Relaxed structures: I4/m Ti5Te4(110) on P6/mmm YSi2(10-10)

5 cells of Ti5Te4(110) on 8 of YSi2(10-10), with [1-13] along [2-423]; the film is strained by −0.2% and −3.4% in the plane and +1.4% along its normal. The learned potential PET-MAD placed the film on the substrate, for up to three pairs of terminations. DFT then relaxed up to 6 Å on each side of the interface, with the rest of the substrate held and the rest of the film rigid, and the same atoms of each slab alone.

The interface (64 Si, 40 Te, 50 Ti and 32 Y atoms), relaxed in r2SCAN+rVV10:
186
Lattice="3.9753 8.1334 0 -11.926 8.1334 0 0 0 40.32" pbc="T T F"
Si -1.988 4.065 6.595
Si 1.988 4.065 6.595
Si -9.938 8.131 6.595
Si -5.963 8.131 6.595
Si -1.988 8.131 6.595
Si 1.987 8.131 6.595
Si -5.963 12.198 6.595
Si -1.988 12.198 6.595
Y 0.001 2.034 7.68
Y -7.95 6.101 7.68
Y -3.975 6.101 7.68
Y 0.001 6.101 7.68
Y -7.95 10.167 7.68
Y -3.975 10.167 7.68
Y 0.001 10.167 7.68
Y -7.95 14.234 7.68
Si -5.961 4.065 8.872
Si -1.986 4.065 8.872
Si -9.937 8.132 8.872
Si -5.961 8.132 8.872
Si -1.986 8.132 8.872
Si 1.989 8.132 8.872
Si -9.937 12.198 8.872
Si -5.961 12.198 8.872
Si -1.987 2.03 10.073
Si -5.962 6.096 10.073
Si -1.987 6.096 10.073
Si 1.989 6.096 10.073
Si -9.937 10.163 10.073
Si -5.962 10.163 10.073
Si -1.987 10.163 10.073
Si -5.962 14.23 10.073
Y -3.976 4.066 11.275
Y -0.001 4.066 11.275
Y -7.952 8.132 11.275
Y -3.976 8.132 11.275
Y -0.001 8.132 11.275
Y 3.974 8.132 11.275
Y -7.952 12.199 11.275
Y -3.976 12.199 11.275
Si -1.988 2.033 12.39
Si -5.963 6.1 12.39
Si -1.988 6.1 12.39
Si 1.988 6.1 12.39
Si -9.938 10.167 12.39
Si -5.963 10.167 12.39
Si -1.988 10.167 12.39
Si -5.963 14.233 12.39
Si -5.963 4.067 13.563
Si -1.988 4.067 13.563
Si 1.988 4.067 13.563
Si -9.938 8.133 13.563
Si -5.963 8.133 13.563
Si -1.988 8.133 13.563
Si 1.988 8.133 13.563
Si -5.963 12.2 13.563
Y -7.961 6.059 14.644
Y -7.961 14.274 14.642
Y -0.019 2.083 14.66
Y -3.954 6.11 14.654
Y 0.014 6.166 14.658
Y -4.005 10.144 14.685
Y -7.965 10.173 14.688
Y 0.054 10.188 14.68
Si 1.985 4.128 15.859
Si -1.958 4.154 15.9
Si -6.062 8.076 15.851
Si -9.957 8.181 15.851
Si 2.014 8.271 15.889
Si -6.003 12.211 15.862
Si -1.935 8.453 16.039
Si -1.99 11.832 16.016
Si -5.993 5.932 16.878
Si -1.899 6.236 17.035
Si 2.012 6.199 16.969
Si -9.993 10.211 16.981
Si -5.963 10.155 16.991
Si -6.019 14.28 16.982
Si -1.931 2.144 17.156
Y -4.086 7.967 17.977
Si -2.04 10.168 17.965
Y -7.973 8.142 18.142
Y -7.971 12.2 18.115
Y -4.061 12.313 18.121
Y 0.004 0.074 18.167
Y -3.918 4.1 18.18
Y 0.062 4.205 18.198
Y 0.134 8.171 18.306
Si -5.917 6.08 19.16
Si 2.11 6.149 19.228
Si -9.952 10.216 19.243
Si -6.056 14.271 19.235
Si -6.005 10.116 19.311
Si -2.135 6.235 19.378
Si -1.843 2.243 19.556
Si -3.658 9.998 19.797
Ti 0.265 1.756 21.293
Ti -1.323 4.784 21.398
Ti -2.806 8.132 21.453
Te 1.351 4.224 21.614
Te -0.137 7.439 21.59
Te -8.958 8.991 21.646
Te -7.33 5.718 21.668
Te -1.618 10.694 21.678
Ti -5.954 14.558 21.731
Ti -4.381 11.326 21.83
Te 3.444 7.346 22.308
Te -3.725 5.633 22.384
Te -5.311 8.81 22.448
Te -6.949 12.115 22.406
Te -2.145 2.382 22.502
Ti -5.912 4.465 23.634
Ti 1.237 6.136 23.58
Ti -7.51 7.654 23.629
Ti -0.339 9.299 23.64
Ti -9.166 10.95 23.564
Ti 0.003 3.469 24.028
Ti -1.567 6.718 24.02
Ti -10.333 8.323 24.044
Ti -3.131 9.908 24.037
Ti -4.761 13.19 24.09
Ti -7.56 13.893 24.436
Ti -1.133 0.808 24.484
Ti -2.739 4.149 24.494
Ti -4.323 7.296 24.498
Ti -5.929 10.565 24.479
Te 2.184 4.539 25.63
Te -8.152 9.422 25.636
Te -6.547 6.162 25.699
Te 0.618 7.775 25.684
Te -0.977 11.041 25.675
Ti -0.353 5.284 26.327
Ti -9.099 6.911 26.327
Ti -1.943 8.538 26.327
Ti -10.689 10.164 26.327
Ti -3.533 11.791 26.327
Te -1.4 2.732 26.486
Te -2.99 5.985 26.486
Te -4.58 9.238 26.486
Te -6.17 12.492 26.486
Te -7.76 15.745 26.486
Te 0.663 5.791 28.856
Te -8.082 7.418 28.856
Te -0.927 9.044 28.856
Te -9.673 10.671 28.856
Te -2.517 12.298 28.856
Ti -0.386 3.239 29.015
Ti -1.976 6.493 29.015
Ti -10.722 8.119 29.015
Ti -3.566 9.746 29.015
Ti -5.156 12.999 29.015
Te -2.954 3.981 29.672
Te -4.545 7.234 29.672
Te 2.611 8.861 29.672
Te -6.135 10.487 29.672
Te -7.725 13.741 29.672
Ti 2.017 4.442 30.872
Ti -6.729 6.068 30.872
Ti 0.427 7.695 30.872
Ti -8.319 9.322 30.872
Ti -1.163 10.948 30.872
Ti 0.798 1.809 31.249
Ti -0.792 5.062 31.249
Ti -9.538 6.689 31.249
Ti -2.382 8.315 31.249
Ti -3.972 11.569 31.249
Ti -2.006 2.43 31.756
Ti -3.596 5.683 31.756
Ti 3.559 7.31 31.756
Ti -5.186 8.937 31.756
Ti -6.777 12.19 31.756
Te -5.764 4.523 32.971
Te 1.391 6.149 32.971
Te -7.354 7.776 32.971
Te -0.199 9.403 32.971
Te -8.944 11.029 32.971
Ti 0.378 3.623 33.252
Ti -1.212 6.877 33.252
Ti -9.957 8.504 33.252
Ti -2.802 10.13 33.252
Ti -4.392 13.383 33.252
Te -0.603 1.111 33.768
Te -2.193 4.364 33.768
Te -3.783 7.617 33.768
Te -5.373 10.871 33.768
Te -6.963 14.124 33.768

The strained slab of I4/m Ti5Te4(110) alone (40 Te and 50 Ti atoms), relaxed in r2SCAN+rVV10:
90
Lattice="3.9753 8.1334 0 -11.926 8.1334 0 0 0 25.6" pbc="T T F"
Te 1.433 4.171 6.726
Te -7.312 5.798 6.726
Te -0.157 7.424 6.726
Te -8.902 9.051 6.726
Te -1.747 10.678 6.726
Ti 0.459 1.663 7.266
Ti -1.131 4.916 7.266
Ti -2.721 8.169 7.266
Ti -4.311 11.423 7.266
Ti -5.902 14.676 7.266
Te -2.134 2.391 7.495
Te -3.724 5.644 7.495
Te 3.431 7.271 7.495
Te -5.314 8.898 7.495
Te -6.905 12.151 7.495
Ti -5.855 4.505 8.725
Ti 1.3 6.132 8.725
Ti -7.446 7.759 8.725
Ti -0.29 9.386 8.725
Ti -9.036 11.012 8.725
Ti 0.033 3.475 9.229
Ti -1.557 6.728 9.229
Ti -10.303 8.355 9.229
Ti -3.147 9.981 9.229
Ti -4.737 13.235 9.229
Ti -1.205 0.823 9.595
Ti -2.795 4.076 9.595
Ti -4.385 7.329 9.595
Ti -5.975 10.583 9.595
Ti -7.565 13.836 9.595
Te 2.193 4.553 10.8
Te -6.553 6.179 10.8
Te 0.602 7.806 10.8
Te -8.143 9.433 10.8
Te -0.988 11.059 10.8
Ti -0.366 5.294 11.454
Ti -9.111 6.921 11.454
Ti -1.956 8.547 11.454
Ti -10.701 10.174 11.454
Ti -3.546 11.801 11.454
Te -1.412 2.741 11.614
Te -3.002 5.995 11.614
Te -4.592 9.248 11.614
Te -6.182 12.502 11.614
Te -7.772 15.755 11.614
Te 0.651 5.801 13.983
Te -8.095 7.428 13.983
Te -0.939 9.054 13.983
Te -9.685 10.681 13.983
Te -2.529 12.308 13.983
Ti -0.398 3.249 14.143
Ti -1.989 6.503 14.143
Ti -10.734 8.129 14.143
Ti -3.579 9.756 14.143
Ti -5.169 13.009 14.143
Te -2.967 3.991 14.799
Te -4.557 7.244 14.799
Te 2.599 8.871 14.799
Te -6.147 10.497 14.799
Te -7.737 13.751 14.799
Ti 2.005 4.452 16
Ti -6.741 6.078 16
Ti 0.414 7.705 16
Ti -8.331 9.332 16
Ti -1.176 10.958 16
Ti 0.786 1.819 16.376
Ti -0.804 5.072 16.376
Ti -9.55 6.699 16.376
Ti -2.394 8.325 16.376
Ti -3.985 11.579 16.376
Ti -2.019 2.44 16.884
Ti -3.609 5.693 16.884
Ti 3.547 7.32 16.884
Ti -5.199 8.947 16.884
Ti -6.789 12.2 16.884
Te -5.777 4.533 18.098
Te 1.379 6.159 18.098
Te -7.367 7.786 18.098
Te -0.211 9.412 18.098
Te -8.957 11.039 18.098
Ti 0.366 3.633 18.38
Ti -1.224 6.887 18.38
Ti -9.97 8.513 18.38
Ti -2.814 10.14 18.38
Ti -4.404 13.393 18.38
Te -0.615 1.121 18.895
Te -2.205 4.374 18.895
Te -3.795 7.627 18.895
Te -5.385 10.881 18.895
Te -6.976 14.134 18.895
